Relaxed structures from a DFT study of these cases:
- an O vacancy with added SH near the interface of amorphous Al2O3 on amorphous InGaZnO4
- an O vacancy near the interface of amorphous Al2O3 on amorphous InGaZnO4

They can include metastable forms and reference structures, such as a clean host or a free molecule. Learned potentials proposed many of the starting structures, and made any amorphous part.

A periodic cell (Al52Ga20HIn20O157SZn20, charge +1), relaxed in r2SCAN:
271
Lattice="11 0 0 0 11 0 0 0 25.6374" pbc="T T T"
O 7.581 9.48 0.237
O 0.301 9.922 0.24
Ga 8.32 3.756 0.307
In 2.59 3.957 0.477
Zn 6.982 0.262 0.714
Zn 3.573 0.556 0.693
O 5.713 7.18 0.657
In 9.425 9.108 1.044
Ga 5.706 5.297 1.07
O 8.971 5.337 1.101
In 3.591 7.511 1.091
O 5.851 3.244 1.172
In 10.952 6.154 1.186
O 1.407 7.726 1.163
O 3.851 5.38 1.343
O 3.096 2.225 1.65
O 9.112 2.674 1.606
Zn 0.014 2.913 1.637
O 3.342 9.836 1.615
O 0.426 0.984 1.74
Zn 1.466 9.662 1.846
O 0.93 4.497 2.203
O 5.813 0.315 2.374
O 8.761 10.652 2.42
O 9.623 7.573 2.544
Ga 5.77 2.152 2.577
O 6.387 5.572 2.867
Zn 8.437 5.842 2.945
Ga 10.332 0.347 3.053
O 4.282 7.711 3.097
Ga 2.818 2.067 3.438
Zn 8.836 2.927 3.485
O 0.36 9.766 3.481
In 4.252 9.912 3.501
O 1.005 6.74 3.746
O 7.143 2.149 3.816
O 4.568 2.736 3.892
Zn 4.932 4.747 3.937
Ga 1.311 4.898 3.992
Ga 10.704 8.026 3.978
In 7.331 10.964 4.093
O 2.912 0.421 4.197
Zn 2.833 7.152 4.247
O 9.35 4.584 4.265
In 6.018 7.347 4.273
O 1.612 3.038 4.379
O 10.084 1.51 4.46
O 5.999 9.414 4.482
O 3.171 5.228 4.607
O 7.91 6.92 4.984
Zn 1.561 10.263 4.992
O 2.9 8.884 5.08
O 8.724 10.101 5.424
Ga 5.675 2.494 5.49
O 6.124 4.301 5.522
Zn 0.09 2.99 5.649
O 10.619 8.188 5.789
O 6.526 0.952 5.906
O 0.816 4.935 5.93
In 8.248 5.013 5.95
O 5.029 6.874 6.112
In 9.709 0.599 6.42
In 2.752 4.108 6.435
In 8.608 8.28 6.539
O 4.115 2.415 6.622
Zn 0.225 6.563 6.723
O 0.766 10.811 6.684
In 3.823 8.341 6.87
Zn 2.692 0.984 7.037
O 9.678 2.676 7.015
O 1.454 2.555 7.173
Zn 5.624 5.421 7.311
O 4.086 10.45 7.258
O 9.345 6.345 7.38
O 1.703 7.724 7.538
In 6.285 10.868 7.606
O 6.973 8.868 7.714
O 7.376 4.45 7.777
Ga 0.732 9.312 7.778
O 8.361 0.465 8.067
O 3.993 4.564 8.12
In 8.022 2.581 8.505
O 10.03 9.122 8.546
Ga 4.35 2.712 8.588
O 6.016 1.891 8.677
In 0.155 3.064 8.771
Zn 8.484 5.529 9.005
O 4.108 8.364 8.991
O 3.252 1.177 9.107
O 5.869 6.158 9.225
Ga 3.803 10.27 9.153
O 1.87 9.791 9.272
Zn 2.2 7.724 9.507
In 6.213 8.195 9.53
O 10.853 1.169 9.581
O 9.351 3.822 9.652
O 5.635 10.368 9.764
O 1.729 3.907 9.852
In 9.293 10.891 9.864
Ga 9.875 7.959 10.04
Zn 1.546 0.513 10.08
Ga 4.531 5.278 10.123
O 0.381 6.982 10.143
O 8.22 7.131 10.143
O 4.423 3.418 10.428
Zn 6.082 1.202 10.549
O 8.028 1.452 10.557
O 3.065 6.414 10.671
Ga 2.76 2.97 11.156
O 9.727 9.389 11.249
In 1.151 5.428 11.255
O 2.111 1.348 11.685
In 9.22 2.638 11.771
Zn 7.19 6.548 11.806
O 3.355 9.273 11.825
O 0.011 3.612 11.883
O 5.262 5.851 11.89
Ga 4.167 7.46 11.919
O 5.893 8.376 11.957
O 5.083 1.128 12.161
O 8.116 4.802 12.266
Zn 4.978 10.238 12.379
H 9.004 5.145 12.463
O 2.536 4.141 12.603
O 10.168 0.991 12.818
Ga 0.99 1.105 13.117
Ga 9.782 8.968 13.058
O 8.285 7.771 13.164
O 0.574 5.639 13.343
Ga 2.29 9.04 13.347
O 7.646 2.249 13.438
Zn 4.137 4.962 13.412
O 0.535 8.261 13.356
Al 0.757 3.903 13.454
O 3.279 7.231 13.493
Ga 5.795 2.006 13.565
O 5.699 3.839 13.786
Ga 6.702 8.428 13.825
Al 7.478 4.11 13.873
O 6.23 10.181 14.038
O 1.591 10.661 13.987
O 1.196 2.469 14.324
Al 0.644 6.887 14.516
S 9.619 3.739 14.591
O 9.512 9.941 14.579
In 9.313 1.12 14.817
O 7.39 5.566 14.964
O 3.146 9.146 15.093
O 5.746 7.602 15.245
O 5.33 1.462 15.306
Al 3.645 7.443 15.34
O 4.148 5.663 15.385
O 10.206 7.156 15.478
O 1.948 6.662 15.649
Al 6.18 10.935 15.644
Al 2.025 10.363 15.745
O 3.108 3.393 15.868
Al 5.831 5.703 15.888
Al 8.661 6.408 15.982
Al 9.887 8.901 15.977
O 7.823 0.347 16.175
Al 1.448 2.484 16.153
Al 2.494 5.025 16.206
O 2.312 0.964 16.331
O 8.239 8.19 16.318
Al 4.629 2.727 16.422
O 0.498 9.583 16.393
O 0.781 4.215 16.487
O 10.65 1.825 16.564
O 5.825 4.049 16.72
Al 9.942 3.53 16.84
O 5.57 9.74 16.788
Al 6.581 8.216 16.942
O 8.938 5.096 17.169
O 8.152 2.741 17.302
O 3.971 7.634 17.298
O 6.674 6.381 17.371
Al 7.338 4.243 17.632
O 2.756 10.095 17.663
Al 7.948 1.085 17.801
O 4.369 1.879 17.926
O 2.659 5.218 17.948
Al 4.241 9.278 17.863
Al 0.992 9.522 18.122
Al 2.685 1.005 18.183
O 1.619 2.507 18.164
Al 2.81 6.873 18.428
O 10.333 3.447 18.623
Al 1.19 4.288 18.563
O 1.42 7.9 18.602
O 10.233 9.033 18.627
O 6.535 0.471 18.662
Al 10.949 1.727 18.7
O 6.815 8.486 18.713
O 9.377 0.732 18.763
O 0.927 0.143 18.873
O 0.125 5.709 18.87
Al 7.243 6.756 19.153
O 7.498 4.699 19.335
Al 9.49 5.007 19.292
Al 10.729 7.384 19.311
O 8.97 6.787 19.38
Al 5.168 1.456 19.488
O 4.604 9.297 19.644
Al 9.515 10.242 19.7
Al 6.43 9.928 19.822
O 3.415 0.812 19.889
O 3.506 6.742 20.032
O 1.874 4.255 20.35
O 5.988 6.359 20.349
O 0.48 1.857 20.504
O 6.024 2.763 20.462
O 8.03 10.149 20.554
Al 1.001 0.149 20.768
Al 6.181 4.59 20.79
Al 4.899 7.729 20.8
O 5.624 0.308 20.907
O 2.094 9.719 20.872
O 9.806 4.685 21.008
O 0.155 7.416 21.035
Al 3.796 10.402 20.989
Al 2.974 5.442 21.089
O 10.473 10.325 21.13
Al 1.328 2.994 21.472
O 6.256 8.738 21.487
O 4.413 4.538 21.635
Al 6.63 1.628 21.832
Al 1.699 8.143 21.804
Al 0.116 5.744 21.872
O 3.667 8.295 22.035
O 1.893 6.271 22.215
Al 7.627 9.596 22.18
O 8.286 2.321 22.267
O 7.209 4.839 22.309
Al 8.878 4.161 22.421
O 2.723 2.425 22.485
O 1.034 0.412 22.583
O 0.515 3.975 22.667
O 3.907 10.928 22.788
Al 4.169 3.336 22.912
Al 10.636 10.211 22.915
O 9.091 9.058 23.039
O 7.033 0.09 23.051
O 5.636 2.367 23.14
O 9.844 5.911 23.156
Al 2.503 0.842 23.324
O 0.788 8.817 23.302
O 5.05 6.446 23.581
Al 6.599 5.756 23.706
Al 4.173 7.918 23.659
Al 9.312 7.439 23.796
Al 5.384 10.834 23.776
Al 8.713 1.694 23.887
O 10.02 0.526 24.215
O 9.336 3.526 24.213
O 7.605 7.152 24.21
Al 0.115 3.961 24.344
O 5.388 9.124 24.274
O 4.081 3.475 24.679
O 2.857 8.046 24.793
O 2.178 0.555 24.991
Al 5.735 2.646 25.026
Al 1.07 8.385 25.037
O 6.711 4.603 25.092
O 7.523 1.957 25.202
O 1.01 5.171 25.238
Al 6.583 8.215 25.213
O 5.226 0.815 25.263
O 10.287 7.664 25.267
O 0.615 2.6 25.353
Al 0.467 0.762 25.503

A periodic cell (Al52Ga20HIn20O157SZn20, charge +1), relaxed in r2SCAN:
271
Lattice="11 0 0 0 11 0 0 0 25.6374" pbc="T T T"
O 7.593 9.486 0.242
Ga 8.307 3.745 0.328
O 0.293 9.926 0.254
In 2.588 3.956 0.501
Zn 6.957 0.253 0.71
Zn 3.572 0.544 0.688
O 5.717 7.186 0.655
Ga 5.71 5.302 1.084
O 8.984 5.327 1.089
In 3.596 7.517 1.091
O 1.412 7.725 1.143
In 9.429 9.103 1.077
O 5.881 3.234 1.188
In 10.963 6.149 1.162
O 3.856 5.386 1.339
O 3.114 2.209 1.643
O 9.093 2.66 1.628
O 3.361 9.822 1.611
Zn 10.997 2.901 1.66
O 0.419 0.978 1.765
Zn 1.485 9.652 1.843
O 0.941 4.487 2.176
O 5.829 0.299 2.368
O 9.658 7.538 2.537
O 8.798 10.601 2.505
Ga 5.803 2.127 2.59
O 6.411 5.566 2.872
Zn 8.46 5.809 2.941
Ga 10.371 0.32 3.114
O 4.329 7.71 3.097
Ga 2.857 2.039 3.435
Zn 8.857 2.87 3.527
O 0.403 9.732 3.482
In 4.304 9.9 3.494
O 1.075 6.72 3.718
O 7.154 2.104 3.853
O 4.601 2.71 3.903
Zn 4.984 4.722 3.966
Ga 1.344 4.875 3.97
Ga 10.755 7.98 3.963
O 2.951 0.394 4.2
In 7.407 10.954 4.194
O 1.621 3.009 4.329
O 9.354 4.556 4.255
Zn 2.896 7.129 4.271
In 6.064 7.348 4.293
O 10.084 1.459 4.528
O 6.049 9.417 4.491
O 3.205 5.194 4.592
O 7.947 6.922 5.014
Zn 1.608 10.206 4.985
O 2.97 8.857 5.106
Ga 5.715 2.456 5.516
O 6.16 4.268 5.541
Zn 0.101 2.915 5.606
O 8.766 10.113 5.574
O 10.677 8.143 5.762
O 0.833 4.888 5.896
O 6.625 0.966 6.012
In 8.274 5.005 5.951
O 5.053 6.825 6.107
In 2.776 4.071 6.401
In 9.773 0.538 6.649
O 4.131 2.384 6.604
In 8.682 8.262 6.611
Zn 0.281 6.525 6.699
O 0.853 10.768 6.682
In 3.896 8.311 6.902
Zn 2.744 0.924 6.992
O 9.681 2.648 7.03
O 1.482 2.516 7.117
Zn 5.638 5.385 7.334
O 4.177 10.407 7.286
O 9.405 6.292 7.365
O 1.77 7.654 7.541
O 6.975 8.826 7.749
Ga 0.789 9.246 7.749
In 6.362 10.852 7.706
O 7.407 4.449 7.792
O 3.981 4.524 8.126
O 8.391 0.433 8.304
O 10.072 9.004 8.402
In 8.012 2.582 8.512
Ga 4.307 2.687 8.598
O 5.986 1.912 8.698
In 0.184 3.045 8.682
Zn 8.521 5.544 8.988
O 4.15 8.331 9.037
O 3.253 1.139 9.053
O 5.86 6.114 9.239
Ga 3.833 10.236 9.17
O 10.875 1.084 9.329
O 1.901 9.748 9.252
Zn 2.206 7.702 9.527
O 9.456 3.881 9.619
In 6.25 8.154 9.577
O 1.686 3.863 9.875
Ga 9.869 8 9.948
O 5.625 10.389 9.878
Zn 1.562 0.524 9.954
Ga 4.517 5.248 10.134
O 8.233 7.128 10.127
O 0.37 7.017 10.231
In 9.315 0.18 10.292
O 4.341 3.399 10.485
Zn 6.011 1.341 10.598
O 7.937 1.738 10.593
O 3.027 6.356 10.677
In 1.079 5.374 11.226
O 9.718 9.372 11.221
Ga 2.677 2.998 11.253
O 2.017 1.345 11.604
In 9.162 3.057 11.668
Zn 7.303 6.385 11.804
O 3.322 9.234 11.766
O 5.244 5.851 11.892
Ga 4.15 7.447 11.884
O 5.879 8.37 11.938
O 0.063 3.675 12.066
O 4.916 1.128 12.15
Zn 4.999 10.221 12.204
O 7.982 4.671 12.258
O 10.013 0.986 12.404
O 2.434 4.246 12.712
Ga 0.813 1.035 12.949
Ga 9.776 8.849 13
O 8.277 7.709 13.145
H 10.232 5.632 13.252
Ga 2.264 9.014 13.293
O 7.428 2.131 13.376
Zn 4.129 5 13.368
O 0.183 5.689 13.44
O 0.506 8.192 13.409
O 3.257 7.241 13.468
Ga 5.604 1.991 13.572
Al 0.76 3.901 13.752
Al 7.38 4.076 13.805
Ga 6.681 8.406 13.756
O 5.592 3.818 13.876
O 1.46 10.609 13.865
O 6.265 10.176 13.986
O 1.105 2.254 14.228
In 8.927 0.986 14.398
O 9.47 9.934 14.454
S 9.43 3.429 14.631
Al 0.58 6.928 14.686
O 7.385 5.553 14.927
O 3.121 9.207 15.038
O 5.713 7.608 15.204
O 5.269 1.411 15.32
O 4.136 5.694 15.346
Al 3.653 7.503 15.304
O 0.972 4.327 15.562
O 10.125 7.181 15.597
Al 1.94 10.403 15.631
Al 6.125 10.893 15.601
O 1.982 6.759 15.655
O 3.162 3.345 15.834
Al 5.823 5.684 15.82
Al 9.8 8.973 15.946
Al 1.441 2.493 16.023
O 7.775 0.31 16.131
Al 2.558 5.02 16.055
Al 8.535 6.441 16.067
O 2.266 0.962 16.304
O 8.156 8.277 16.277
O 0.434 9.622 16.341
Al 4.645 2.705 16.421
O 10.723 1.928 16.679
O 5.781 4.077 16.735
O 5.508 9.738 16.765
Al 9.655 3.341 16.882
Al 6.509 8.233 16.915
O 8.887 5.026 17.134
O 6.736 6.388 17.297
O 3.976 7.632 17.284
O 8.011 2.696 17.4
O 2.724 10.109 17.65
Al 7.262 4.255 17.666
Al 7.899 1.002 17.776
O 2.505 5.208 17.823
O 4.367 1.874 17.925
Al 4.192 9.286 17.858
Al 2.664 1.039 18.138
O 1.645 2.631 18.089
Al 0.975 9.56 18.068
Al 2.753 6.855 18.351
O 1.394 7.923 18.541
Al 10.96 1.76 18.593
O 10.321 3.499 18.581
O 10.228 9.072 18.618
O 6.495 0.426 18.654
O 9.36 0.739 18.717
Al 1.218 4.287 18.724
O 6.755 8.471 18.692
O 0.928 0.194 18.823
O 0.143 5.718 18.892
Al 7.227 6.768 19.144
O 7.474 4.744 19.342
Al 9.487 5.03 19.263
O 8.969 6.806 19.283
Al 10.731 7.417 19.28
Al 5.15 1.462 19.487
O 4.564 9.311 19.637
Al 9.504 10.276 19.686
Al 6.399 9.919 19.817
O 3.375 0.849 19.879
O 3.466 6.715 19.964
O 5.957 6.372 20.33
O 0.496 1.912 20.433
O 1.906 4.251 20.405
O 6.014 2.777 20.453
O 8.014 10.137 20.527
Al 0.999 0.197 20.722
Al 6.163 4.608 20.807
Al 4.857 7.742 20.756
O 5.594 0.323 20.899
O 2.077 9.747 20.863
O 9.782 4.723 20.985
O 0.135 7.45 21.012
Al 3.772 10.443 20.968
Al 2.975 5.479 21.119
O 10.465 10.385 21.109
Al 1.317 2.975 21.509
O 6.227 8.749 21.457
O 4.409 4.563 21.654
Al 6.621 1.642 21.833
Al 1.675 8.174 21.796
Al 0.085 5.775 21.861
O 3.636 8.252 22.014
O 1.853 6.29 22.209
Al 7.609 9.599 22.16
O 8.282 2.337 22.266
O 7.203 4.857 22.311
Al 8.881 4.187 22.422
O 1.025 0.486 22.541
O 2.723 2.45 22.518
O 0.459 3.969 22.659
O 3.887 10.924 22.776
Al 4.17 3.36 22.937
Al 10.629 10.255 22.893
O 7.01 0.093 23.022
O 9.083 9.076 23.011
O 5.633 2.385 23.14
O 9.815 5.938 23.135
Al 2.493 0.85 23.326
O 0.785 8.868 23.291
O 5.04 6.442 23.591
Al 4.167 7.916 23.647
Al 6.593 5.763 23.721
Al 9.299 7.465 23.791
Al 5.371 10.835 23.76
Al 8.722 1.72 23.889
O 10.022 0.538 24.203
O 9.328 3.538 24.22
O 7.596 7.169 24.205
O 5.389 9.125 24.256
Al 0.112 3.943 24.352
O 4.086 3.481 24.701
O 2.853 8.063 24.78
O 2.163 0.539 24.986
Al 5.737 2.648 25.037
Al 1.066 8.406 25.028
O 6.707 4.606 25.101
O 5.218 0.814 25.247
O 7.522 1.951 25.198
O 1.019 5.162 25.216
Al 6.582 8.229 25.218
O 10.287 7.678 25.252
O 0.602 2.588 25.368
Al 0.46 0.757 25.526

A periodic cell (Al52Ga20HIn20O157SZn20, charge +2, net moment 1 μB), relaxed in r2SCAN:
271
Lattice="11 0 0 0 11 0 0 0 25.6374" pbc="T T T"
O 7.561 9.467 0.233
O 0.283 9.911 0.222
Ga 8.311 3.728 0.3
In 2.578 3.944 0.492
O 5.684 7.17 0.649
Zn 3.582 0.547 0.713
Zn 7.003 0.254 0.754
In 9.407 9.097 1.023
Ga 5.699 5.288 1.056
O 8.958 5.317 1.072
In 3.573 7.492 1.114
O 5.854 3.243 1.17
In 10.934 6.142 1.167
O 1.395 7.718 1.17
O 3.845 5.359 1.371
O 9.111 2.662 1.614
Zn 0.013 2.912 1.649
O 0.413 0.974 1.734
O 3.11 2.204 1.692
O 3.288 9.889 1.711
Zn 1.42 9.654 1.836
O 0.922 4.512 2.19
O 5.777 0.316 2.409
O 8.695 10.668 2.376
O 9.593 7.559 2.521
Ga 5.716 2.157 2.569
O 6.379 5.597 2.851
Zn 8.408 5.836 2.901
Ga 10.269 0.361 3.01
O 4.263 7.729 3.114
Ga 2.812 2.075 3.476
Zn 8.81 2.953 3.482
O 0.288 9.765 3.453
In 4.192 9.933 3.576
O 7.102 2.187 3.809
O 0.987 6.748 3.768
O 4.555 2.762 3.908
Zn 4.911 4.776 3.904
Ga 1.286 4.91 3.99
Ga 10.652 8.009 3.964
In 7.286 10.973 4.089
O 9.347 4.617 4.238
O 1.549 3.049 4.316
Zn 2.819 7.156 4.271
In 6.006 7.376 4.276
O 10.034 1.515 4.425
O 2.886 0.506 4.452
O 3.153 5.229 4.603
O 5.936 9.448 4.555
O 7.897 6.971 4.985
Zn 1.435 10.201 4.984
O 2.856 8.908 5.085
O 8.69 10.079 5.375
Ga 5.773 2.557 5.451
O 6.152 4.378 5.488
Zn 0.122 2.951 5.627
O 10.61 8.197 5.771
O 6.614 1.013 5.93
In 8.261 5.07 5.924
O 0.826 4.928 5.963
O 4.992 6.909 6.103
In 9.66 0.588 6.358
In 2.778 4.155 6.454
In 8.606 8.299 6.548
Zn 2.861 1.002 6.591
O 4.211 2.487 6.595
Zn 0.247 6.588 6.711
O 0.663 10.806 6.653
In 3.821 8.396 6.873
O 9.748 2.648 7.009
O 1.558 2.483 7.083
O 4.102 10.53 7.231
Zn 5.644 5.463 7.288
O 9.36 6.372 7.368
O 1.707 7.77 7.537
In 6.31 10.903 7.61
O 6.992 8.907 7.744
O 7.402 4.464 7.752
Ga 0.725 9.348 7.774
O 8.396 0.483 8.062
O 4.028 4.597 8.115
In 8.054 2.597 8.468
Ga 4.383 2.724 8.549
O 10.029 9.135 8.555
O 6.057 1.913 8.657
In 0.24 3.02 8.664
Zn 8.51 5.539 8.977
O 4.102 8.464 8.98
Ga 3.801 10.388 9.124
O 3.31 1.263 9.242
O 5.889 6.222 9.191
O 1.861 9.871 9.242
Zn 2.232 7.812 9.514
O 9.432 3.827 9.578
In 6.2 8.252 9.556
O 10.79 1.288 9.797
O 1.798 3.865 9.775
O 5.642 10.427 9.763
In 9.283 10.872 9.848
Ga 9.896 7.948 10.028
Zn 1.528 0.553 10.083
Ga 4.581 5.301 10.091
O 0.437 7.026 10.138
O 8.259 7.1 10.152
O 4.523 3.446 10.396
Zn 6.078 1.278 10.547
O 8.036 1.457 10.576
O 3.118 6.446 10.63
Ga 2.862 2.899 11.06
In 1.241 5.429 11.151
O 9.727 9.377 11.244
In 9.457 2.609 11.516
O 2.129 1.345 11.704
O 0.111 3.702 11.832
Zn 7.232 6.488 11.787
O 3.337 9.282 11.834
O 5.309 5.883 11.871
Ga 4.18 7.48 11.915
O 5.884 8.427 11.929
O 5.156 1.153 12.204
O 8.13 4.69 12.212
H 9.035 5.018 12.341
Zn 4.973 10.265 12.338
O 2.652 4.126 12.496
O 10.194 1.085 12.838
Ga 9.772 8.868 13.023
Ga 1.02 1.105 13.141
O 8.253 7.708 13.14
Al 0.974 3.922 13.344
O 0.728 5.643 13.32
Zn 4.214 4.95 13.362
O 0.531 8.233 13.368
Ga 2.284 9.028 13.354
O 3.305 7.232 13.492
Ga 5.839 1.977 13.653
O 7.71 2.211 13.73
O 5.759 3.817 13.739
Ga 6.682 8.42 13.793
Al 7.54 4.063 13.863
O 1.547 10.636 14.006
O 6.225 10.171 14.052
O 1.304 2.514 14.271
S 9.779 3.948 14.527
Al 0.656 6.86 14.523
O 9.475 9.863 14.521
In 9.195 0.976 14.731
O 7.42 5.502 14.971
O 3.107 9.12 15.114
O 5.756 7.569 15.23
Al 3.645 7.419 15.337
O 5.299 1.427 15.364
O 4.151 5.628 15.361
O 10.188 7.111 15.457
O 1.951 6.635 15.665
Al 6.151 10.893 15.674
Al 1.975 10.329 15.763
O 3.093 3.363 15.905
Al 5.835 5.663 15.868
Al 9.864 8.864 15.943
Al 8.636 6.393 16.02
Al 1.42 2.482 16.102
O 7.806 0.249 16.207
O 10.513 1.907 16.18
Al 2.508 5.006 16.216
O 8.235 8.169 16.33
O 2.207 0.938 16.354
O 0.439 9.569 16.417
Al 4.605 2.697 16.469
O 0.774 4.186 16.54
O 5.799 4.024 16.735
Al 9.911 3.525 16.826
O 5.532 9.7 16.798
Al 6.566 8.193 16.941
O 8.131 2.711 17.236
O 8.929 5.066 17.181
O 6.69 6.353 17.349
O 3.959 7.603 17.298
Al 7.321 4.207 17.632
O 2.711 10.072 17.676
Al 7.936 1.063 17.792
Al 4.202 9.249 17.869
O 4.298 1.847 17.961
O 2.661 5.188 17.959
Al 2.62 0.968 18.209
O 1.512 2.448 18.18
Al 0.949 9.496 18.153
Al 2.796 6.848 18.431
Al 1.182 4.265 18.546
O 10.27 3.383 18.613
O 1.392 7.86 18.588
O 6.514 0.47 18.658
O 9.389 0.732 18.749
O 6.806 8.46 18.709
O 10.219 9.007 18.68
O 0.891 0.121 18.931
Al 10.931 1.735 18.914
O 0.102 5.657 18.883
Al 7.23 6.735 19.152
O 7.485 4.651 19.334
Al 9.463 4.966 19.306
Al 10.71 7.344 19.321
O 8.954 6.746 19.383
Al 5.127 1.424 19.509
O 4.588 9.271 19.641
Al 9.512 10.236 19.718
Al 6.415 9.906 19.817
O 3.364 0.772 19.925
O 3.491 6.728 20.035
O 1.881 4.215 20.341
O 5.971 6.325 20.334
O 5.992 2.733 20.469
O 8.014 10.158 20.549
O 0.471 1.831 20.619
Al 1.014 0.102 20.823
Al 6.161 4.559 20.791
Al 4.894 7.703 20.8
O 5.6 0.275 20.908
O 2.077 9.661 20.873
O 9.8 4.638 21.016
O 0.137 7.378 21.041
Al 3.783 10.35 21.015
Al 2.968 5.419 21.084
O 10.453 10.332 21.161
Al 1.357 2.996 21.513
O 6.263 8.71 21.469
O 4.4 4.515 21.643
Al 6.61 1.602 21.836
Al 1.684 8.102 21.809
Al 0.104 5.717 21.883
O 3.673 8.289 22.037
O 1.892 6.25 22.211
Al 7.619 9.582 22.175
O 8.267 2.302 22.264
O 7.192 4.82 22.304
Al 8.856 4.138 22.426
O 2.725 2.4 22.517
O 1.058 0.341 22.628
O 0.535 3.984 22.681
O 3.91 10.904 22.808
Al 4.166 3.325 22.933
Al 10.625 10.18 22.941
O 7.025 0.075 23.049
O 9.076 9.039 23.045
O 5.626 2.346 23.152
O 9.824 5.885 23.157
O 0.77 8.767 23.304
Al 2.516 0.817 23.357
O 5.035 6.43 23.575
Al 6.584 5.741 23.7
Al 4.167 7.907 23.666
Al 9.299 7.415 23.794
Al 5.387 10.82 23.797
Al 8.702 1.673 23.882
O 10.014 0.516 24.216
O 9.335 3.501 24.204
O 7.592 7.131 24.212
O 5.386 9.109 24.271
Al 0.108 3.958 24.351
O 4.074 3.46 24.7
O 2.859 8.052 24.814
O 2.183 0.549 25.023
Al 5.735 2.633 25.033
Al 1.063 8.364 25.038
O 6.699 4.585 25.081
O 7.523 1.944 25.208
O 1.011 5.172 25.233
Al 6.572 8.197 25.212
O 5.233 0.799 25.287
O 10.274 7.646 25.266
O 0.62 2.599 25.361
Al 0.463 0.758 25.501
